Relaxed structures: bilayer InOBr

The layers stand free in vacuum.

One layer alone (2 Br, 2 In and 2 O atoms), relaxed in r2SCAN+rVV10:
6
Lattice="3.63 0 0 0 4.0536 0 0 0 29.16" pbc="T T F"
Br 0 2.027 15.975
In 1.815 2.027 17.928
O 1.815 0 18.593
O 0 2.027 19.248
In 0 0 19.912
Br 1.815 0 21.865
